Relaxed surfaces of WTi3Al2Si6 (Cm)

Miller indices refer to the conventional cell with roughly a = 7.1 Å, b = 7.1 Å, c = 7.0 Å, beta = 104.7°. A slab's termination, or an adsorbate's site, needn't be the most stable one. Unless it was free, the lattice is the bulk crystal's, which may come from another functional.

A (001) slab with CO added as an adsorbate (Al8COSi24Ti12W4), relaxed in RPBE with the first 24 atoms held:
50
Lattice="5.086 5.122 0 -5.1581 5.122 0 0 0 26.6103" pbc="T T F"
Si -2.577 2.564 6.184
Si 2.546 2.564 6.184
Si 0.003 0.003 6.305
Si -0.033 5.125 6.305
Ti -0.015 2.563 6.552
Ti -2.595 5.125 6.552
Ti 2.527 5.125 6.552
Ti -0.051 7.685 6.552
Al -1.302 1.297 8.617
Si 1.264 1.273 8.601
Al -3.852 3.829 8.617
Al 1.27 3.829 8.617
Si -1.297 3.852 8.602
Si 3.825 3.852 8.602
Al -1.338 6.419 8.617
Si 1.228 6.395 8.601
W 0.004 0.004 10.654
Ti 2.541 2.559 10.702
W -0.032 5.126 10.654
Ti 2.505 7.681 10.702
Si -0.022 2.565 11.223
Si -2.593 5.118 11.223
Si 2.529 5.118 11.223
Si -0.058 7.687 11.223
Si 1.277 1.286 12.869
Si -1.318 3.831 12.923
Si 3.804 3.831 12.923
Si 1.241 6.408 12.872
Ti 1.246 3.846 13.327
Ti -1.321 6.395 13.327
Ti 3.799 6.394 13.327
Ti 1.209 8.966 13.327
Al 0.004 2.537 15.403
Si -2.566 2.574 15.422
Si 2.567 2.586 15.404
Al -2.622 5.144 15.403
Si -0.053 5.105 15.416
Si 5.058 5.094 15.403
Al 2.492 5.153 15.405
Al -0.023 7.65 15.406
W -1.308 3.841 17.348
W 3.814 3.842 17.349
Ti 1.274 1.283 17.546
Ti 1.239 6.406 17.509
Si -1.288 1.285 17.944
Si -3.864 3.843 17.944
Si 1.253 3.844 17.935
Si -1.323 6.402 17.935
C 1.273 1.286 19.625
O 1.272 1.287 20.787

A (001) slab with CO added as an adsorbate (Al8COSi24Ti12W4), relaxed in RPBE with the first 24 atoms held:
50
Lattice="5.086 5.122 0 -5.1581 5.122 0 0 0 26.6103" pbc="T T F"
Si -2.577 2.564 6.184
Si 2.546 2.564 6.184
Si 0.003 0.003 6.305
Si -0.033 5.125 6.305
Ti -0.015 2.563 6.552
Ti -2.595 5.125 6.552
Ti 2.527 5.125 6.552
Ti -0.051 7.685 6.552
Al -1.302 1.297 8.617
Si 1.264 1.273 8.601
Al -3.852 3.829 8.617
Al 1.27 3.829 8.617
Si -1.297 3.852 8.602
Si 3.825 3.852 8.602
Al -1.338 6.419 8.617
Si 1.228 6.395 8.601
W 0.004 0.004 10.654
Ti 2.541 2.559 10.702
W -0.032 5.126 10.654
Ti 2.505 7.681 10.702
Si -0.022 2.565 11.223
Si -2.593 5.118 11.223
Si 2.529 5.118 11.223
Si -0.058 7.687 11.223
Si 1.279 1.288 12.895
Si -1.315 3.834 12.9
Si 3.808 3.835 12.886
Si 1.243 6.41 12.878
Ti 1.254 3.851 13.333
Ti -1.316 6.403 13.333
Ti 3.799 6.391 13.333
Ti 1.206 8.966 13.333
Si 0.023 0.023 15.421
Si 2.523 2.541 15.425
Al -0.02 2.566 15.392
Al -2.593 5.12 15.392
Si -0.024 5.135 15.421
Al 2.527 5.125 15.425
Al -0.051 7.685 15.425
Si 2.495 7.671 15.423
Ti 1.275 1.285 17.449
W -1.308 3.841 17.372
Ti 1.238 6.406 17.464
W 3.819 3.846 17.575
Si -1.287 1.32 17.866
Si -3.83 3.844 17.866
Si 1.219 3.845 17.86
Si -1.322 6.369 17.861
C 3.812 3.847 19.589
O 3.806 3.846 20.753

A (001) slab with CO added as an adsorbate (Al8COSi24Ti12W4), relaxed in RPBE with the first 24 atoms held:
50
Lattice="5.086 5.122 0 -5.1581 5.122 0 0 0 26.6103" pbc="T T F"
Si -1.288 1.282 6.17
Si -3.867 3.843 6.17
Si 1.255 3.843 6.17
Si -1.324 6.404 6.17
Ti 1.275 1.284 6.624
Ti 1.239 6.406 6.624
W -1.308 3.841 6.724
W 3.814 3.841 6.724
Al -0.002 2.544 8.695
Si -2.576 2.564 8.675
Si 2.546 2.564 8.675
Al -2.614 5.138 8.695
Si -0.041 5.117 8.676
Al 2.508 5.138 8.695
Si 5.081 5.117 8.676
Al -0.038 7.666 8.695
Ti 1.246 3.846 10.777
Ti -1.321 6.395 10.777
Ti 3.801 6.395 10.777
Ti 1.21 8.968 10.777
Si 1.279 1.288 11.223
Si -1.316 3.833 11.19
Si 3.806 3.833 11.19
Si 1.243 6.41 11.223
Si -0.023 2.569 12.884
Si -2.589 5.117 12.88
Si 2.533 5.117 12.883
Si -0.059 7.691 12.885
Ti 2.539 2.556 13.397
W -5.148 5.13 13.441
W -0.032 5.128 13.441
Ti 2.505 7.681 13.397
Si 1.253 1.288 15.499
Al -3.846 3.836 15.484
Si -1.285 3.838 15.497
Al 1.278 3.841 15.476
Al -1.343 6.412 15.484
Si 1.222 6.403 15.497
Al 3.776 6.408 15.476
Si -1.326 8.967 15.494
Ti -0.015 2.564 17.524
Ti 2.528 5.124 17.545
Ti -0.051 7.685 17.523
Ti -2.596 5.124 17.61
Si -0.002 0.003 17.788
Si -0.03 5.124 17.79
Si 2.543 2.576 17.892
Si 2.513 7.673 17.891
C -2.614 5.121 19.722
O -2.63 5.115 20.88
